Relaxed structures: RbAgI2

Hydrostatic pressure was applied to RbAgI2. The atoms and the lattice relaxed at each pressure.

RbAgI2 (P-3m1), unstable to distortion according to a learned potential, relaxed in r2SCAN (VASP):
{"group": "P-3m1", "cell": {"a": 4.622, "c": 8.153}, "sites": [["Ag", "1b", 0, 0, 0.5], ["I", "2d", "1/3", "2/3", 0.6993], ["Rb", "1a", 0, 0, 0]]}

RbAgI2 (P-3m1), unstable to distortion according to a learned potential, relaxed in WC (SIESTA):
{"group": "P-3m1", "cell": {"a": 4.565, "c": 7.991}, "sites": [["Ag", "1b", 0, 0, 0.5], ["I", "2d", "1/3", "2/3", 0.6966], ["Rb", "1a", 0, 0, 0]]}

RbAgI2 (P-3m1), at 1 GPa, relaxed in PBEsol (Quantum ESPRESSO):
{"group": "P-3m1", "cell": {"a": 4.455, "c": 7.932}, "sites": [["Ag", "1b", 0, 0, 0.5], ["I", "2d", "1/3", "2/3", 0.6974], ["Rb", "1a", 0, 0, 0]]}

RbAgI2 (P-3m1), at 1 GPa, relaxed in PBE (ABINIT):
{"group": "P-3m1", "cell": {"a": 4.598, "c": 8.086}, "sites": [["Ag", "1b", 0, 0, 0.5], ["I", "2d", "1/3", "2/3", 0.6992], ["Rb", "1a", 0, 0, 0]]}

RbAgI2 (P-3m1), at 1 GPa, relaxed in r2SCAN (VASP):
{"group": "P-3m1", "cell": {"a": 4.547, "c": 8.074}, "sites": [["Ag", "1b", 0, 0, 0.5], ["I", "2d", "1/3", "2/3", 0.7007], ["Rb", "1a", 0, 0, 0]]}

RbAgI2 (P-3m1), at 1 GPa, relaxed in WC (SIESTA):
{"group": "P-3m1", "cell": {"a": 4.496, "c": 7.923}, "sites": [["Ag", "1b", 0, 0, 0.5], ["I", "2d", "1/3", "2/3", 0.6986], ["Rb", "1a", 0, 0, 0]]}

RbAgI2 (P-3m1), at 2 GPa, relaxed in PBEsol (Quantum ESPRESSO):
{"group": "P-3m1", "cell": {"a": 4.398, "c": 7.878}, "sites": [["Ag", "1b", 0, 0, 0.5], ["I", "2d", "1/3", "2/3", 0.6989], ["Rb", "1a", 0, 0, 0]]}

RbAgI2 (P-3m1), at 2 GPa, relaxed in PBE (ABINIT):
{"group": "P-3m1", "cell": {"a": 4.528, "c": 8.016}, "sites": [["Ag", "1b", 0, 0, 0.5], ["I", "2d", "1/3", "2/3", 0.7006], ["Rb", "1a", 0, 0, 0]]}

RbAgI2 (P-3m1), at 2 GPa, relaxed in r2SCAN (VASP):
{"group": "P-3m1", "cell": {"a": 4.484, "c": 8.013}, "sites": [["Ag", "1b", 0, 0, 0.5], ["I", "2d", "1/3", "2/3", 0.7018], ["Rb", "1a", 0, 0, 0]]}

RbAgI2 (P-3m1), at 2 GPa, relaxed in WC (SIESTA):
{"group": "P-3m1", "cell": {"a": 4.44, "c": 7.865}, "sites": [["Ag", "1b", 0, 0, 0.5], ["I", "2d", "1/3", "2/3", 0.7001], ["Rb", "1a", 0, 0, 0]]}

RbAgI2 (P-3m1), at 3 GPa, relaxed in PBEsol (Quantum ESPRESSO):
{"group": "P-3m1", "cell": {"a": 4.348, "c": 7.834}, "sites": [["Ag", "1b", 0, 0, 0.5], ["I", "2d", "1/3", "2/3", 0.7002], ["Rb", "1a", 0, 0, 0]]}

RbAgI2 (P-3m1), at 3 GPa, relaxed in PBE (ABINIT):
{"group": "P-3m1", "cell": {"a": 4.468, "c": 7.961}, "sites": [["Ag", "1b", 0, 0, 0.5], ["I", "2d", "1/3", "2/3", 0.7017], ["Rb", "1a", 0, 0, 0]]}

RbAgI2 (P-3m1), at 3 GPa, relaxed in r2SCAN (VASP):
{"group": "P-3m1", "cell": {"a": 4.43, "c": 7.963}, "sites": [["Ag", "1b", 0, 0, 0.5], ["I", "2d", "1/3", "2/3", 0.7028], ["Rb", "1a", 0, 0, 0]]}

RbAgI2 (P-3m1), at 3 GPa, relaxed in WC (SIESTA):
{"group": "P-3m1", "cell": {"a": 4.389, "c": 7.819}, "sites": [["Ag", "1b", 0, 0, 0.5], ["I", "2d", "1/3", "2/3", 0.7015], ["Rb", "1a", 0, 0, 0]]}

RbAgI2 (P-3m1), at 4 GPa, relaxed in PBEsol (Quantum ESPRESSO):
{"group": "P-3m1", "cell": {"a": 4.303, "c": 7.798}, "sites": [["Ag", "1b", 0, 0, 0.5], ["I", "2d", "1/3", "2/3", 0.7014], ["Rb", "1a", 0, 0, 0]]}

RbAgI2 (P-3m1), at 4 GPa, relaxed in PBE (ABINIT):
{"group": "P-3m1", "cell": {"a": 4.415, "c": 7.92}, "sites": [["Ag", "1b", 0, 0, 0.5], ["I", "2d", "1/3", "2/3", 0.7027], ["Rb", "1a", 0, 0, 0]]}

RbAgI2 (P-3m1), at 4 GPa, relaxed in r2SCAN (VASP):
{"group": "P-3m1", "cell": {"a": 4.382, "c": 7.924}, "sites": [["Ag", "1b", 0, 0, 0.5], ["I", "2d", "1/3", "2/3", 0.7037], ["Rb", "1a", 0, 0, 0]]}

RbAgI2 (P-3m1), at 4 GPa, relaxed in WC (SIESTA):
{"group": "P-3m1", "cell": {"a": 4.344, "c": 7.788}, "sites": [["Ag", "1b", 0, 0, 0.5], ["I", "2d", "1/3", "2/3", 0.7027], ["Rb", "1a", 0, 0, 0]]}
